Relaxed structures: amorphous Co74B14Si7Al5

A learned potential made each cell by melting and quenching, and DFT then relaxed it at 0 K.

A cell of the glass, with its volume free (Al5B14Co73Si7), relaxed in r2SCAN:
99
Lattice="10.0606 0 0 0 10.0606 0 0 0 10.0606" pbc="T T T"
Co 7.717 2.999 0.035
Co 7.602 5.576 0.04
Co 4.195 2.96 0.449
Co 2.625 7.165 0.389
Co 2.595 9.534 0.433
Co 0.553 0.592 0.608
Co 0.034 6.162 0.733
Co 1.819 4.608 0.788
Co 6.585 9.345 0.758
Co 0.123 2.881 0.911
Co 8.456 7.79 0.858
B 8.761 1.521 1.036
B 8.863 4.465 1.027
Co 4.458 0.589 1.406
B 6.678 6.908 1.411
Co 6.04 4.446 1.624
Co 2.379 2.096 1.667
Co 3.817 5.638 1.741
Co 4.884 8.061 1.673
Co 0.89 8.396 1.731
Co 6.852 1.289 1.801
Co 8.828 9.834 1.933
Co 8.194 3.135 2.426
Co 8.032 5.733 2.554
Co 2.078 0.079 2.749
Al 0.201 4.335 2.748
Co 4.82 2.73 2.842
Co 1.451 6.252 2.755
Co 2.703 3.989 2.936
Si 9.286 7.606 3.006
Co 3.06 7.86 2.951
Co 7.042 8.507 3.025
B 4.222 9.484 3.026
Co 0.216 1.701 3.069
Co 5.659 6.341 3.16
B 3.763 1.127 3.257
B 6.704 2.325 3.549
B 4.616 4.611 3.525
B 0.104 9.708 3.464
Co 5.669 0.602 3.809
Co 8.255 0.799 3.999
Co 6.542 4.248 4.095
Co 3.245 5.894 4.314
Co 2.432 2.069 4.42
Co 1.22 8.207 4.365
Co 8.939 3.594 4.509
Co 5.002 8.238 4.495
Co 9.722 6.117 4.624
Co 3.237 9.834 4.797
Co 1.369 4.302 4.852
Co 7.312 6.969 4.865
B 0.486 2.445 5.01
Co 8.965 8.749 4.997
Co 0.683 0.456 5.277
Co 3.967 3.634 5.288
Co 7.232 2.167 5.496
B 1.505 6.286 5.467
Co 5.224 5.77 5.622
Co 6.771 9.63 5.562
Co 3.022 7.583 5.916
Co 7.869 4.99 5.988
Al 5.037 1.393 6.184
B 8.864 6.737 6.309
B 1.948 9.263 6.287
Si 5.9 7.758 6.608
Co 9.285 2.833 6.663
Co 6.001 3.678 6.674
Co 2.791 5.162 6.737
Co 0.524 7.79 6.668
Co 2.725 1.043 6.787
Co 0.241 5.195 6.836
Al 8.831 0.372 6.873
Co 1.505 2.938 6.854
Co 4.339 9.279 6.97
Co 7.999 8.23 7.225
B 4.669 4.918 7.468
Co 3.909 3.027 7.824
Co 6.413 5.919 7.846
Co 7.176 1.938 7.886
Si 8.021 4.208 8.096
Al 3.911 6.93 8.077
Co 6.307 9.863 8.143
Co 2.39 8.794 8.204
B 1.752 4.37 8.295
Co 9.02 6.487 8.425
Si 1.274 0.643 8.467
Co 1.411 6.352 8.591
Co 3.836 0.843 8.87
Co 9.522 1.932 8.85
Co 9.987 4.334 9.176
Si 6.949 7.738 9.178
Si 5.783 4.144 9.254
Co 3.472 4.877 9.265
Al 0.253 8.402 9.339
Co 1.956 2.656 9.386
Co 8.408 10.023 9.414
Co 4.635 8.77 9.523
Si 5.897 1.451 9.785
Co 5.231 6.394 10.049

A cell of the glass, with its volume free (Al5B14Co75Si7), relaxed in r2SCAN:
101
Lattice="10.1094 0 0 0 10.1094 0 0 0 10.1094" pbc="T T T"
Co 3.017 1.03 0.013
Co 8.718 4.006 0.234
Co 1.359 8.842 0.345
Si 2.156 6.578 0.406
Co 9.113 7.94 0.443
Si 3.642 9.105 0.479
Co 5.557 0.294 0.661
Co 7.618 1.624 0.666
Co 9.652 0.14 0.757
Co 10.096 2.339 1.069
Co 3.62 4.767 1.054
Co 6.653 7.779 1.091
Co 4.918 2.648 1.22
Si 2.482 2.707 1.239
Co 4.392 7.088 1.227
Co 1.078 4.529 1.32
Co 5.95 5.208 1.448
Co 8.208 5.887 1.637
Co 7.699 9.657 1.877
Co 7.18 3.368 1.972
Co 0.347 6.754 2.051
Co 1.484 0.609 2.292
B 8.344 7.799 2.353
Co 2.481 8.456 2.444
Co 3.815 1.058 2.6
Co 2.55 6.16 2.664
Al 5.016 8.992 2.737
Co 9.201 4.101 2.807
Co 10.034 8.935 2.753
Co 9.141 1.229 3.015
Al 6.436 1.128 3.095
Co 2.961 3.816 3.143
Si 0.908 2.725 3.157
Co 4.68 5.461 3.34
Co 6.527 7.175 3.368
Co 5.354 3.267 3.461
Co 7.124 4.963 3.781
Co 0.822 5.085 3.889
Co 8.956 6.735 3.932
Co 7.915 9.19 4.115
Co 7.943 2.702 4.319
Co 3.908 7.347 4.401
Co 3.043 9.606 4.393
Co 1.451 7.433 4.479
Co 2.466 1.852 4.559
B 2.763 5.51 4.637
Co 0.646 0.257 4.704
B 9.85 8.46 4.716
Co 4.769 1.385 4.89
B 2.005 3.81 4.99
Co 5.711 8.919 5.082
B 8.991 1.123 5.291
Co 0.182 2.876 5.286
Co 4.009 3.923 5.334
Co 8.887 4.781 5.388
Co 5.643 5.927 5.402
Co 6.266 3.468 5.621
Co 6.995 0.823 5.752
Si 7.456 7.441 5.872
Co 9.728 7.008 6.158
Co 1.194 5.219 6.253
Co 8.942 9.361 6.253
Si 1.134 8.883 6.393
Co 2.975 0.616 6.482
B 5.206 0.221 6.568
Co 3.342 6.071 6.65
Al 3.902 8.421 6.649
Co 8.299 2.537 6.741
Co 2.353 3.1 6.94
Al 0.579 1.308 7.102
Co 4.752 2.167 7.215
Co 7.449 5.078 7.157
Co 4.955 4.518 7.429
Co 6.688 9.156 7.393
Co 5.76 6.835 7.476
B 8.301 0.525 7.56
B 6.546 3.252 7.582
Co 9.991 3.861 7.747
B 10.053 5.855 7.769
Co 8.497 7.35 8.142
Co 1.188 7.379 8.154
B 2.913 1.614 8.253
Co 2.203 9.627 8.345
Co 6.732 1.44 8.423
Co 9.902 9.426 8.528
Co 4.583 10.093 8.456
B 8.005 3.414 8.56
Co 2.125 5.105 8.633
B 8.653 5.18 8.691
Co 3.429 7.562 8.864
Co 9.203 1.741 8.997
Co 3.693 3.337 9.172
Co 1.338 2.822 9.304
Co 4.647 5.642 9.349
Si 5.612 8.154 9.268
B 4.957 1.754 9.421
B 0.956 0.767 9.523
Al 7.667 9.588 9.513
Co 6.208 3.667 9.578
Co 7.062 6.041 9.575
Co 10.09 5.954 9.81

A cell of the glass, with its volume free (Al5B14Co73Si7), relaxed in r2SCAN:
99
Lattice="10.0378 0 0 0 10.0378 0 0 0 10.0378" pbc="T T T"
Co 6.591 3.299 0.121
Co 5.016 5.53 0.149
B 1.366 6.323 0.441
Co 3.229 7.192 0.56
Co 3.578 9.514 0.626
Co 2.804 4.764 0.694
Co 8.028 7.976 0.73
Co 5.098 1.481 0.75
Co 0.83 8.259 0.818
Co 9.425 6.004 0.954
Co 2.777 2.023 1.116
Co 5.61 7.637 1.136
Co 8.616 3.669 1.335
Co 7.554 1.199 1.462
Co 0.109 1.833 1.533
Al 7.018 5.672 1.639
Co 0.815 4.357 1.707
Si 5.717 9.735 2.048
Co 1.774 0.176 2.119
B 6.681 3.066 2.093
Co 4.5 3.461 2.091
Co 9.486 9.694 2.187
Co 4.291 5.95 2.318
Co 1.82 6.462 2.419
Co 9.479 7.438 2.682
B 2.798 4.635 2.809
Co 3.83 8.324 2.841
Co 7.437 8.507 2.908
Co 3.866 0.795 2.965
B 0.106 3.214 3.119
Co 2.176 2.681 3.183
Co 8.863 5.064 3.312
Co 5.974 1.742 3.398
Co 8.256 2.628 3.438
Co 6.249 4.358 3.556
Si 1.597 8.55 3.598
Co 5.822 6.894 3.807
Co 0.315 1.292 3.888
B 4.341 4.826 3.912
Si 7.892 0.5 3.981
Co 1.194 4.665 4.16
Co 5.707 9.396 4.407
Co 3.024 6.596 4.537
Co 0.471 6.759 4.548
B 2.696 1.312 4.625
Co 4.225 2.913 4.616
Co 8.15 7.129 4.661
Co 9.632 9.108 4.71
B 4.537 0.889 4.904
B 9.712 3.24 4.861
B 7.031 5.594 4.898
B 4.63 7.842 5.058
Co 3.289 9.321 5.086
Al 7.393 3.506 5.442
Co 1.538 2.743 5.64
Co 9.28 5.123 5.634
Si 2.977 4.581 5.747
Co 1.268 0.354 5.794
Co 5.152 5.246 5.782
Co 6.292 1.422 5.867
Co 7.707 9.303 5.948
Co 9.06 1.548 5.958
Al 1.496 8.085 6.225
Co 6.215 7.466 6.317
Co 3.448 1.421 6.574
Co 9.258 7.388 6.642
Co 1.35 5.742 6.738
Si 4.959 3.134 6.753
Co 3.688 7.241 6.753
Al 5.17 9.563 6.876
Co 7.465 5.548 6.981
Co 9.844 3.564 7.385
Co 9.913 9.484 7.593
Co 1.019 1.544 7.708
Co 7.481 2.956 7.744
B 9.512 5.64 7.652
B 5.265 6.292 7.685
Co 7.737 0.658 7.819
Co 2.436 3.541 7.762
Co 2.704 9.493 7.82
Si 7.688 8.454 8.098
Co 5.777 4.494 8.247
Co 5.487 1.648 8.372
Co 3.358 5.578 8.432
Co 1.862 7.488 8.648
Co 4.557 7.959 8.819
B 4.455 0.022 8.937
Co 3.103 1.498 8.978
Co 0.877 5.186 9.018
Co 9.512 7.242 9.002
Co 6.741 6.734 9.129
Co 8.315 4.763 9.159
Co 8.931 2.224 9.425
B 7.066 1.398 9.566
Si 4.226 3.37 9.577
Al 1.137 2.995 9.703
Co 6.289 9.555 9.722
Co 1.121 0.364 9.825
Co 8.907 9.888 9.844

A cell of the glass, with its volume free (Al5B14Co75Si7), relaxed in r2SCAN:
101
Lattice="10.1321 0 0 0 10.1321 0 0 0 10.1321" pbc="T T T"
B 3.754 5.368 0.116
B 1.34 0.981 0.166
Co 9.125 4.594 0.22
Co 7.849 1.336 0.434
Co 5.87 5.839 0.583
Co 2.232 2.73 0.787
Co 10.077 9.786 0.807
Co 6.811 3.688 0.935
Co 1.839 5.218 1.022
Si 1.985 8.3 1.073
Co 5.419 1.865 1.216
Co 0.104 6.892 1.181
Co 3.772 6.908 1.336
B 0.445 3.671 1.407
Co 4.366 9.342 1.388
Co 4.209 4.105 1.625
Co 6.618 9.896 1.638
Co 2.288 0.342 1.939
Co 8.706 3.077 2.029
Co 8.002 5.734 2.012
B 3.657 1.955 2.068
Co 8.317 8.197 2.052
Co 5.845 7.597 2.337
Co 0.58 1.876 2.476
Co 8.866 0.364 2.773
Si 2.222 3.799 2.802
Co 5.961 5.016 2.8
Co 0.554 8.736 2.839
Al 6.981 1.806 3.136
Co 1.807 6.507 3.115
Co 0.089 4.669 3.154
Co 4.724 0.365 3.334
Co 3.093 8.553 3.304
Co 4.899 2.763 3.605
Si 9.48 6.729 3.593
Al 4.292 6.362 3.735
Si 6.862 9.178 3.783
Co 2.827 1.605 3.993
Al 7.929 4.43 4.216
Co 9.18 2.418 4.307
Co 7.149 6.837 4.255
Co 0.654 0.45 4.45
Co 9.042 8.753 4.54
B 1.549 5.073 4.594
Co 1.176 2.996 4.74
Co 3.396 4.161 4.685
Co 4.748 8.54 4.929
Si 1.306 8.071 4.975
Co 5.738 4.843 5.067
Co 6.722 2.552 5.468
Co 2.781 6.424 5.5
Co 2.792 9.938 5.509
Al 8.385 0.647 5.638
B 4.867 3.077 5.672
Co 9.888 4.928 5.687
Al 5.348 0.628 5.82
Co 6.922 8.648 5.994
B 7.163 6.149 6.144
Co 8.933 7.151 6.153
Co 3.029 2.235 6.336
Co 5.15 6.751 6.352
Co 0.427 1.749 6.535
Co 8.508 3.217 6.56
Co 1.806 4.342 6.593
Co 0.496 9.187 6.724
Co 4.139 4.461 7.003
Co 0.947 6.717 7.098
B 1.834 0.446 7.232
Co 3.045 8.202 7.207
Co 6.456 4.675 7.341
B 2.875 6.043 7.495
Co 5.392 2.319 7.595
Si 8.441 8.955 7.585
Co 5.408 8.861 7.7
Co 3.788 0.499 7.84
Co 7.379 0.924 7.836
Co 8.683 5.45 7.802
Co 6.974 7.089 8.047
B 9.12 2.083 8.127
Co 0.133 3.75 8.091
B 3.585 2.784 8.323
Co 9.814 0.362 8.62
Co 1.787 1.99 8.571
Co 4.582 6.348 8.641
Co 7.708 3.286 8.856
Co 2.629 4.448 8.913
Co 10.101 8.052 8.968
Co 1.82 9.548 9.033
Si 0.431 5.82 9.163
Co 5.085 3.903 9.343
B 7.11 5.186 9.286
Co 2.325 6.961 9.346
Co 3.899 8.678 9.433
Co 5.728 0.236 9.514
B 6.241 2.155 9.486
Co 8.013 9.201 9.819
B 0.962 3.873 9.859
Co 8.205 6.799 10.019
Co 3.549 0.995 10.103
Co 9.927 2.247 10.129
Co 6.057 8.067 10.123
